Relaxed surfaces of Zr3CBi (Cmcm)

Miller indices refer to the conventional cell with roughly a = 3.5 Å, b = 12.3 Å, c = 9.1 Å. A slab's termination, or an adsorbate's site, needn't be the most stable one. Unless it was free, the lattice is the bulk crystal's, which may come from another functional.

A (100) slab with Bi8Zr16 beyond the crystal's formula (Bi16C8Zr40), relaxed in r2SCAN:
64
Lattice="9.0467 0 0 0 12.0215 0 0 0 27.5583" pbc="T T F"
Bi 2.262 2.6 7.188
Bi 6.785 9.421 7.188
Zr 6.785 0.26 7.807
Zr 2.262 11.761 7.807
Bi 6.785 3.171 8.871
Bi 2.262 8.85 8.871
Zr 0.405 1.467 9.436
Zr 4.118 1.467 9.436
Zr 2.262 5.539 9.399
Zr 6.785 6.482 9.399
Zr 4.928 10.554 9.436
Zr 8.642 10.554 9.436
Zr 6.785 0.598 11.008
Zr 2.262 11.424 11.008
Bi 2.262 3.118 11.052
Bi 6.785 8.903 11.052
C 0 0 11.161
C 4.523 0 11.161
Zr 4.945 4.565 11.154
Zr 8.625 4.565 11.154
Zr 0.422 7.456 11.154
Zr 4.102 7.456 11.154
Zr 0.424 1.455 12.879
Zr 4.099 1.455 12.879
Bi 6.785 2.949 12.864
Zr 2.262 5.497 12.89
C 0 6.011 12.912
C 4.523 6.011 12.912
Zr 6.785 6.525 12.89
Bi 2.262 9.072 12.864
Zr 4.948 10.567 12.879
Zr 8.623 10.567 12.879
C 0 0 14.646
C 4.523 0 14.646
Zr 6.785 0.514 14.668
Bi 2.262 3.061 14.694
Zr 4.948 4.556 14.679
Zr 8.623 4.556 14.679
Zr 0.424 7.465 14.679
Zr 4.099 7.465 14.679
Bi 6.785 8.96 14.694
Zr 2.262 11.507 14.668
Zr 0.422 1.446 16.404
Zr 4.102 1.446 16.404
C 0 6.011 16.397
C 4.523 6.011 16.397
Zr 4.945 10.576 16.404
Zr 8.625 10.576 16.404
Bi 6.785 2.893 16.506
Bi 2.262 9.129 16.506
Zr 2.262 5.413 16.55
Zr 6.785 6.609 16.55
Zr 4.928 4.543 18.122
Zr 8.642 4.543 18.122
Zr 0.405 7.478 18.122
Zr 4.118 7.478 18.122
Zr 6.785 0.472 18.159
Zr 2.262 11.55 18.159
Bi 2.262 2.839 18.687
Bi 6.785 9.182 18.687
Zr 2.262 5.75 19.752
Zr 6.785 6.271 19.752
Bi 6.785 3.411 20.371
Bi 2.262 8.611 20.371

A (100) slab with Bi6Zr14 beyond the crystal's formula (Bi14C8Zr38), relaxed in r2SCAN:
60
Lattice="9.0467 0 0 0 12.0215 0 0 0 27.5583" pbc="T T F"
Bi 6.785 9.257 7.275
Zr 6.785 0.128 7.847
Bi 6.785 3.061 8.87
Bi 2.262 8.863 8.994
Zr 6.785 6.57 9.429
Zr 0.341 1.316 9.457
Zr 4.182 1.316 9.457
Zr 2.262 5.895 9.536
Zr 4.935 10.452 9.48
Zr 8.635 10.452 9.48
Bi 2.262 3.169 10.742
Zr 6.785 0.575 11.046
Zr 2.262 11.375 11.03
Zr 4.954 4.549 11.131
Zr 8.616 4.549 11.131
C 4.525 11.991 11.15
C 9.045 11.991 11.15
Zr 0.412 7.481 11.239
Zr 4.111 7.481 11.239
Bi 6.785 8.916 11.156
Zr 0.443 1.493 12.816
Zr 4.081 1.493 12.816
Zr 2.262 5.416 12.831
Bi 6.785 2.977 12.894
C 0.003 5.951 12.936
C 4.52 5.951 12.936
Zr 6.785 6.427 12.891
Bi 2.262 9.124 12.911
Zr 4.945 10.615 12.909
Zr 8.626 10.615 12.909
C 4.526 0.06 14.623
C 9.044 0.06 14.623
Zr 0.421 7.417 14.65
Zr 4.102 7.417 14.65
Bi 6.785 8.908 14.648
Zr 6.785 0.594 14.727
Bi 2.262 3.034 14.665
Zr 4.966 4.518 14.742
Zr 8.604 4.518 14.742
Zr 2.262 11.605 14.667
Zr 4.935 10.551 16.319
Zr 8.635 10.551 16.319
Zr 0.431 1.462 16.428
Zr 4.092 1.462 16.428
C 0.002 6.041 16.409
C 4.521 6.041 16.409
Bi 2.262 9.116 16.402
Zr 2.262 5.436 16.512
Zr 6.785 6.658 16.528
Bi 6.785 2.841 16.816
Zr 6.785 0.115 18.023
Zr 4.864 4.695 18.102
Zr 8.706 4.695 18.102
Zr 0.411 7.58 18.078
Zr 4.112 7.58 18.078
Zr 2.262 11.463 18.129
Bi 6.785 9.169 18.564
Bi 2.262 2.95 18.689
Zr 2.262 5.883 19.711
Bi 2.262 8.775 20.283

A (100) slab with Bi6Zr12 beyond the crystal's formula (Bi14C8Zr36), relaxed in r2SCAN:
58
Lattice="9.0467 0 0 0 12.0215 0 0 0 27.5583" pbc="T T F"
Bi 6.785 9.567 7.111
Zr 6.785 0.322 7.854
Bi 6.785 3.157 8.94
Bi 2.262 8.849 9.072
Zr 4.892 10.508 9.395
Zr 8.678 10.508 9.395
Zr 0.403 1.403 9.55
Zr 4.12 1.403 9.55
Zr 6.785 6.437 9.508
Bi 2.262 3.566 10.547
Zr 6.785 0.57 11.027
Bi 6.785 8.946 11.039
Zr 0.367 7.44 11.132
Zr 4.156 7.44 11.132
Zr 2.262 11.361 11.083
C 0.004 11.969 11.135
C 4.519 11.969 11.135
Zr 5.035 4.518 11.259
Zr 8.535 4.518 11.259
Zr 0.466 1.449 12.808
Zr 4.057 1.449 12.808
Zr 2.262 5.507 12.885
C 4.534 5.989 12.935
C 9.036 5.989 12.935
Zr 6.785 6.567 12.927
Bi 2.262 9.012 12.859
Zr 4.925 10.56 12.88
Zr 8.645 10.56 12.88
Bi 6.785 2.901 12.992
C 0.011 0.022 14.623
C 4.513 0.022 14.623
Bi 2.262 3.11 14.567
Zr 2.262 11.466 14.631
Zr 6.785 0.504 14.673
Zr 0.402 7.473 14.678
Zr 4.122 7.473 14.678
Bi 6.785 9.02 14.699
Zr 4.99 4.561 14.75
Zr 8.581 4.561 14.75
Zr 0.512 1.493 16.3
Zr 4.011 1.493 16.3
C 4.528 6.064 16.424
C 9.043 6.064 16.424
Zr 4.891 10.592 16.426
Zr 8.68 10.592 16.426
Zr 2.262 5.441 16.531
Zr 6.785 6.671 16.476
Bi 2.262 9.086 16.519
Bi 6.785 2.445 17.011
Zr 4.927 4.608 18.009
Zr 8.643 4.608 18.009
Zr 2.262 11.595 18.05
Zr 0.369 7.525 18.163
Zr 4.155 7.525 18.163
Bi 6.785 9.183 18.486
Bi 2.262 2.853 18.619
Zr 2.262 5.689 19.704
Bi 2.262 8.465 20.448

A (100) slab with Bi6Zr16 beyond the crystal's formula (Bi14C8Zr40), relaxed in r2SCAN:
62
Lattice="9.0467 0 0 0 12.0215 0 0 0 27.5583" pbc="T T F"
Bi 6.785 9.27 7.248
Zr 6.785 0.144 7.799
Zr 2.262 11.552 7.879
Bi 6.785 3.098 8.842
Bi 2.262 8.792 8.915
Zr 0.448 1.365 9.412
Zr 4.076 1.365 9.412
Zr 6.785 6.511 9.423
Zr 4.923 10.509 9.444
Zr 8.647 10.509 9.444
Zr 2.262 5.862 9.533
Bi 2.262 3.219 10.831
Zr 6.785 0.592 10.993
Zr 2.262 11.358 11.015
Bi 6.785 8.896 11.094
Zr 4.958 4.567 11.159
Zr 8.612 4.567 11.159
Zr 0.412 7.473 11.243
Zr 4.112 7.473 11.243
C 0.007 12.012 11.15
C 4.517 12.012 11.15
Zr 0.445 1.483 12.82
Zr 4.078 1.483 12.82
Bi 6.785 2.959 12.884
Zr 2.262 5.456 12.897
C 0 5.969 12.949
C 4.524 5.969 12.949
Zr 6.785 6.47 12.913
Bi 2.262 9.091 12.912
Zr 4.95 10.597 12.87
Zr 8.621 10.597 12.87
C 0 0.042 14.61
C 4.523 0.042 14.61
Bi 6.785 8.941 14.646
Zr 2.262 11.562 14.645
Zr 6.785 0.555 14.661
Bi 2.262 3.051 14.674
Zr 4.969 4.528 14.738
Zr 8.601 4.528 14.738
Zr 0.426 7.435 14.688
Zr 4.097 7.435 14.688
Zr 4.935 10.559 16.315
Zr 8.635 10.559 16.315
Zr 0.435 1.444 16.399
Zr 4.089 1.444 16.399
C 4.53 6.021 16.408
C 9.04 6.021 16.408
Zr 6.785 6.674 16.544
Bi 2.262 9.136 16.465
Zr 2.262 5.419 16.565
Bi 6.785 2.791 16.727
Zr 6.785 0.149 18.026
Zr 4.971 4.646 18.146
Zr 8.599 4.646 18.146
Zr 0.4 7.523 18.115
Zr 4.123 7.523 18.115
Zr 2.262 11.521 18.135
Bi 6.785 9.24 18.643
Bi 2.262 2.913 18.717
Zr 6.785 6.48 19.679
Zr 2.262 5.867 19.759
Bi 2.262 8.762 20.31

A (100) slab with Bi4Zr8 beyond the crystal's formula (Bi14C10Zr38), relaxed in r2SCAN:
62
Lattice="9.0467 0 0 0 12.0215 0 0 0 25.7643" pbc="T T F"
Bi 2.262 2.974 7.271
Bi 6.785 9.047 7.271
Zr 4.844 4.543 7.763
Zr 8.726 4.543 7.763
Zr 0.321 7.478 7.763
Zr 4.202 7.478 7.763
Bi 6.785 2.639 8.915
Bi 2.262 9.382 8.915
Zr 2.262 5.453 9.301
Zr 6.785 6.569 9.301
C 0 6.011 9.379
C 4.523 6.011 9.379
Zr 0.533 1.545 9.477
Zr 3.99 1.545 9.477
Zr 5.057 10.477 9.477
Zr 8.513 10.477 9.477
C 0 0 11.081
C 4.523 0 11.081
Zr 6.785 0.567 11.103
Bi 2.262 3.16 11.15
Zr 4.981 4.541 11.065
Zr 8.589 4.541 11.065
Zr 0.457 7.48 11.065
Zr 4.066 7.48 11.065
Bi 6.785 8.861 11.15
Zr 2.262 11.455 11.103
Zr 0.448 1.428 12.882
Zr 4.076 1.428 12.882
Bi 6.785 2.95 12.882
Zr 2.262 5.569 12.882
C 0 6.011 12.882
C 4.523 6.011 12.882
Zr 6.785 6.453 12.882
Bi 2.262 9.071 12.882
Zr 4.971 10.593 12.882
Zr 8.599 10.593 12.882
Bi 2.262 3.16 14.615
Bi 6.785 8.861 14.615
C 0 0 14.684
C 4.523 0 14.684
Zr 6.785 0.567 14.661
Zr 4.981 4.541 14.7
Zr 8.589 4.541 14.7
Zr 0.457 7.48 14.7
Zr 4.066 7.48 14.7
Zr 2.262 11.455 14.661
Zr 0.533 1.545 16.287
Zr 3.99 1.545 16.287
Zr 5.057 10.477 16.287
Zr 8.513 10.477 16.287
C 0 6.011 16.385
C 4.523 6.011 16.385
Zr 2.262 5.453 16.463
Zr 6.785 6.569 16.463
Bi 6.785 2.639 16.849
Bi 2.262 9.382 16.849
Zr 4.844 4.543 18.001
Zr 8.726 4.543 18.001
Zr 0.321 7.478 18.001
Zr 4.202 7.478 18.001
Bi 2.262 2.974 18.493
Bi 6.785 9.047 18.493

A (100) slab with Bi4Zr10 beyond the crystal's formula (Bi14C10Zr40), relaxed in r2SCAN:
64
Lattice="9.0467 0 0 0 12.0215 0 0 0 25.7643" pbc="T T F"
Bi 2.262 2.871 7.173
Bi 6.785 8.931 7.226
Zr 0.278 7.235 7.7
Zr 4.245 7.235 7.7
Zr 2.262 11.9 7.8
Zr 5.06 4.282 8.007
Zr 8.51 4.282 8.007
Bi 6.785 1.285 8.144
Bi 2.262 9.123 8.945
Zr 2.262 5.279 9.22
Zr 4.97 10.627 9.277
Zr 8.6 10.627 9.277
C 4.529 5.931 9.406
C 9.041 5.931 9.406
Zr 6.785 6.565 9.381
Zr 0.479 1.564 9.462
Zr 4.045 1.564 9.462
Zr 0.459 7.448 11.05
Zr 4.065 7.448 11.05
Bi 6.785 9.001 11.028
Zr 2.262 11.485 11.041
C 4.534 0.021 11.102
C 9.036 0.021 11.102
Zr 5.003 4.545 11.125
Zr 8.567 4.545 11.125
Zr 6.785 0.549 11.162
Bi 2.262 3.099 11.185
Zr 4.932 10.58 12.845
Zr 8.638 10.58 12.845
Zr 0.409 1.441 12.92
Zr 4.115 1.441 12.92
Bi 6.785 2.933 12.886
Zr 2.262 5.478 12.889
C 0 6.011 12.882
C 4.523 6.011 12.882
Zr 6.785 6.544 12.875
Bi 2.262 9.088 12.878
Zr 0.48 7.476 14.639
Zr 4.044 7.476 14.639
Bi 6.785 8.922 14.58
Zr 2.262 11.472 14.603
Zr 6.785 0.537 14.724
Bi 2.262 3.02 14.737
Zr 4.982 4.573 14.715
Zr 8.588 4.573 14.715
C 0.01 12.001 14.662
C 4.513 12.001 14.662
Zr 5.002 10.458 16.302
Zr 8.568 10.458 16.302
Zr 2.262 5.457 16.383
C 0.006 6.09 16.358
C 4.518 6.09 16.358
Zr 0.446 1.394 16.487
Zr 4.077 1.394 16.487
Zr 6.785 6.743 16.545
Bi 6.785 2.899 16.819
Bi 2.262 10.737 17.62
Zr 0.536 7.74 17.757
Zr 3.987 7.74 17.757
Zr 6.785 0.122 17.964
Zr 4.802 4.787 18.065
Zr 8.768 4.787 18.065
Bi 2.262 3.09 18.539
Bi 6.785 9.15 18.592

A (100) slab with Bi8Zr8 beyond the crystal's formula (Bi18C10Zr38), relaxed in r2SCAN:
66
Lattice="9.0467 0 0 0 12.0215 0 0 0 29.3524" pbc="T T F"
Bi 4.797 4.366 7.852
Bi 4.25 7.656 7.852
Bi 7.11 2.886 9.088
Bi 1.936 9.136 9.088
Zr 4.339 1.514 9.514
Zr 2.459 5.739 9.471
Zr 6.588 6.283 9.471
Zr 4.707 10.508 9.514
Bi 2.079 2.956 10.714
Bi 6.967 9.065 10.714
Zr 6.894 0.439 11.06
Zr 2.153 11.583 11.06
C 4.523 0 11.153
Zr 4.932 4.46 11.158
Zr 8.574 4.602 11.229
Zr 0.472 7.42 11.229
Zr 4.114 7.561 11.158
C 0 0 11.438
Zr 4.07 1.459 12.847
Zr 2.297 5.393 12.824
Zr 6.75 6.628 12.824
Zr 4.977 10.562 12.847
Zr 0.399 1.495 12.922
Bi 6.776 2.87 12.857
C 0 6.011 12.948
C 4.523 6.011 12.928
Bi 2.27 9.151 12.857
Zr 8.648 10.526 12.922
C 0 0 14.676
C 4.523 0 14.676
Zr 6.762 0.499 14.676
Bi 2.281 3.061 14.676
Zr 4.972 4.571 14.676
Zr 8.568 4.57 14.676
Zr 0.479 7.452 14.676
Zr 4.074 7.451 14.676
Bi 6.766 8.96 14.676
Zr 2.285 11.523 14.676
Zr 0.399 1.495 16.431
C 0 6.011 16.405
C 4.523 6.011 16.425
Zr 8.648 10.526 16.431
Zr 4.07 1.459 16.505
Bi 6.776 2.87 16.495
Zr 2.297 5.393 16.528
Zr 6.75 6.628 16.528
Bi 2.27 9.151 16.495
Zr 4.977 10.562 16.505
C 0 0 17.915
Zr 8.574 4.602 18.123
Zr 0.472 7.42 18.123
C 4.523 0 18.199
Zr 4.932 4.46 18.194
Zr 4.114 7.561 18.194
Zr 6.894 0.439 18.292
Zr 2.153 11.583 18.292
Bi 2.079 2.956 18.638
Bi 6.967 9.065 18.638
Zr 4.339 1.514 19.839
Zr 4.707 10.508 19.839
Zr 2.459 5.739 19.881
Zr 6.588 6.283 19.881
Bi 7.11 2.886 20.264
Bi 1.936 9.136 20.264
Bi 4.797 4.366 21.501
Bi 4.25 7.656 21.501
